Relaxed point defects in Mg2Ge3O8 (P4332)

Each is one defect in a periodic cell, named by the atoms that it adds and removes. Nearby atoms may have rearranged, and its site needn't be the most stable one. Unless it was free, the lattice is the bulk crystal's, which may come from another functional.

O in place of one Mg atom (Ge24Mg15O65, charge -4), loosely relaxed in r2SCAN:
104
Lattice="8.2498 8.2498 0 8.2498 0 -8.2498 0 8.2498 -8.2498" pbc="T T T"
O 9.624 9.115 -15.723
Mg 14.603 14.464 -14.553
Mg 10.291 10.317 -14.478
Ge 7.211 9.275 -13.473
O 13.296 13.235 -13.534
Ge 13.512 11.407 -13.376
Ge 11.388 13.448 -13.35
O 11.483 11.485 -13.287
O 9.011 9.476 -13.177
O 6.99 7.387 -13.133
Mg 8.212 4.182 -12.274
Mg 4.104 8.231 -12.324
O 11.142 9.424 -11.56
O 13.234 11.23 -11.469
O 11.222 13.269 -11.516
O 7.267 9.172 -11.424
Ge 9.31 9.228 -11.381
Ge 7.143 7.242 -11.31
O 9.082 7.415 -11.257
O 9.416 11.239 -11.288
Ge 11.401 11.325 -11.33
O 7.266 5.419 -11.141
O 5.239 7.397 -10.976
Mg 10.334 6.197 -10.39
Mg 14.546 10.244 -10.258
Mg 6.084 10.283 -10.331
Mg 10.286 14.493 -10.194
O 7.352 11.511 -9.583
O 9.161 9.45 -9.521
O 11.176 11.417 -9.519
O 7.37 3.381 -9.398
O 7.146 7.171 -9.372
Ge 13.384 7.198 -9.425
Ge 9.241 11.28 -9.357
Ge 7.15 13.347 -9.367
Ge 7.207 5.195 -9.251
O 9.144 13.184 -9.277
Ge 9.259 2.98 -9.207
O 9.174 5.131 -9.206
O 11.559 7.071 -9.159
O 5.367 5.372 -9.067
Ge 5.064 7.262 -9.118
O 13.487 9.088 -9.116
O 5.215 9.187 -8.993
O 3.226 7.147 -8.886
Mg 12.392 12.33 -8.281
Mg 8.283 8.277 -8.222
Mg 4.165 12.329 -8.247
O 9.263 11.294 -7.534
O 7.316 13.256 -7.486
O 9.44 3.391 -7.431
O 7.475 5.333 -7.369
O 0.941 6.677 -7.358
O 13.307 7.253 -7.377
O 9.555 7.084 -7.349
O 5.394 7.398 -7.308
Ge 13.434 9.272 -7.284
Ge 9.299 5.211 -7.221
Ge 11.392 7.215 -7.249
Ge 2.36 7.744 -7.225
Ge 5.279 9.289 -7.153
Ge 9.186 13.163 -7.218
O 5.005 2.84 -7.063
O 2.852 4.849 -7.125
O 11.299 5.272 -7.123
O 11.543 9.034 -7.103
O 6.955 0.856 -6.983
O 7.182 9.287 -6.99
O 5.083 11.143 -6.999
O 3.586 9.032 -6.543
Mg 10.328 10.308 -6.252
Mg 6.207 6.134 -6.148
O 2.987 6.928 -5.47
O 1.104 4.817 -5.385
O 4.924 4.918 -5.361
O 9.497 5.05 -5.381
Ge 2.996 5.126 -5.286
O 11.51 7.01 -5.326
O 5.205 1.146 -5.186
Ge 5.131 3.094 -5.16
Ge 7.318 9.31 -5.162
O 5.448 9.44 -5.152
O 6.96 2.94 -5.023
O 3.183 3.117 -5.046
O 7.157 7.374 -4.993
O 9.135 9.42 -4.987
O 7.073 11.238 -4.98
Mg 4.041 8.244 -4.439
Mg 8.267 4.109 -4.183
O 2.938 5.009 -3.412
O 4.898 3.004 -3.253
O 7.312 9.146 -3.269
O 2.888 1.199 -3.175
Ge 7.215 7.182 -3.158
Ge 3.07 3.132 -3.083
Ge 9.318 9.236 -3.104
O 1.163 3.069 -3.014
O 7.327 5.346 -3.037
O 5.261 7.374 -3.017
O 9.136 7.402 -3.018
O 0.661 1.293 -1.395
O 2.908 3.24 -1.239
O 7.04 7.034 -1.244
O 5.307 5.267 -1.024

O in place of one Mg atom (Ge24Mg15O65, charge -3, atomic moments summing to 0.9 μB), loosely relaxed in r2SCAN:
104
Lattice="8.2498 8.2498 0 8.2498 0 -8.2498 0 8.2498 -8.2498" pbc="T T T"
Mg 10.242 10.3 -14.534
Mg 14.54 14.444 -14.518
Ge 7.201 9.266 -13.477
O 13.27 13.211 -13.541
Ge 13.485 11.387 -13.378
Ge 11.365 13.432 -13.367
O 9.025 9.412 -13.258
O 11.452 11.464 -13.311
O 6.995 7.383 -13.149
Mg 8.205 4.175 -12.301
Mg 12.329 16.488 -12.326
O 11.123 9.423 -11.554
O 13.206 11.214 -11.484
O 11.206 13.249 -11.538
O 7.291 9.184 -11.448
Ge 9.297 9.237 -11.402
Ge 7.158 7.239 -11.332
O 9.084 7.421 -11.254
O 9.39 11.224 -11.304
Ge 11.375 11.32 -11.344
O 7.28 5.423 -11.151
O 5.262 7.415 -11.003
Mg 10.334 6.195 -10.382
Mg 6.104 10.286 -10.322
Mg 14.503 10.26 -10.254
Mg 10.292 14.465 -10.234
O 9.148 9.465 -9.523
O 11.156 11.434 -9.531
O 7.353 11.529 -9.545
O 7.345 3.392 -9.418
O 7.136 7.177 -9.372
Ge 13.382 7.202 -9.394
Ge 7.193 5.196 -9.26
Ge 9.238 11.29 -9.332
Ge 7.153 13.365 -9.342
Ge 9.233 3.059 -9.239
O 9.163 5.116 -9.208
Ge 5.11 7.254 -9.152
O 9.147 13.218 -9.247
O 5.37 5.367 -9.087
O 11.556 7.063 -9.145
O 13.473 9.091 -9.104
O 5.214 9.177 -8.988
O 3.283 7.051 -8.935
Mg 12.379 12.338 -8.288
Mg 8.296 8.281 -8.231
Mg 4.151 12.325 -8.247
O 1.95 9.177 -7.904
O 9.284 11.348 -7.511
O 7.35 13.335 -7.458
O 9.375 3.367 -7.434
O 7.455 5.35 -7.375
O 9.541 7.074 -7.35
O 13.3 7.267 -7.36
O 1.006 6.805 -7.327
O 5.308 7.39 -7.302
Ge 2.58 7.588 -7.254
Ge 13.432 9.277 -7.278
Ge 9.273 5.205 -7.206
Ge 11.376 7.218 -7.241
Ge 9.199 13.244 -7.216
O 4.993 2.845 -7.061
O 2.867 4.929 -7.128
O 11.268 5.255 -7.123
O 11.529 9.035 -7.096
Ge 5.274 9.281 -7.148
O 6.978 0.885 -6.994
O 7.172 9.248 -6.982
O 5.062 11.12 -7.005
O 3.538 9.023 -6.481
Mg 10.301 10.293 -6.242
Mg 6.189 6.149 -6.14
O 3.071 6.907 -5.456
O 1.113 4.864 -5.386
O 9.471 5.046 -5.378
O 4.933 4.902 -5.342
Ge 3.011 5.104 -5.266
O 11.5 6.997 -5.326
O 5.199 1.132 -5.206
Ge 5.133 3.083 -5.161
O 5.43 9.413 -5.161
Ge 7.314 9.3 -5.149
O 6.962 2.923 -5.016
O 3.171 3.11 -5.044
O 7.144 7.375 -4.962
O 9.124 9.415 -4.954
O 7.05 11.222 -4.985
Mg 4.051 8.234 -4.364
Mg 8.242 4.119 -4.175
O 2.923 4.988 -3.401
O 4.894 2.973 -3.253
O 7.315 9.162 -3.233
O 2.864 1.193 -3.135
Ge 3.07 3.115 -3.077
Ge 7.206 7.185 -3.128
O 1.13 3.035 -3.004
O 7.33 5.351 -3.008
O 5.262 7.372 -2.986
O 9.125 7.417 -2.973
Ge 9.29 9.243 -3.047
O 0.629 1.317 -1.288
O 2.88 3.276 -1.246
O 7.039 7.047 -1.217
O 5.314 5.271 -0.983
